Relaxed structures from a DFT study of gaseous COS; name: carbonyl sulfide

They can include metastable forms and fragments. An ion may have rearranged or come apart. Learned potentials proposed many of the starting structures.

The neutral form of COS (1 C, 1 O and 1 S atoms, singlet), relaxed in ωB97X-D3(BJ):
3
pbc="F F F"
C 0.127 -0.012 0.047
O 1.204 -0.111 0.442
S -1.332 0.123 -0.489

The cation of COS (1 C, 1 O and 1 S atoms, charge +1, doublet), relaxed in ωB97X-D3(BJ):
3
pbc="F F F"
C 0.159 -0.014 0.059
O 1.21 -0.104 0.449
S -1.369 0.117 -0.508

The anion of COS (1 C, 1 O and 1 S atoms, charge -1, doublet), relaxed in ωB97X-D3(BJ):
3
pbc="F F F"
C 0.17 0.351 0.023
O 1.183 -0.143 0.45
S -1.353 -0.209 -0.473
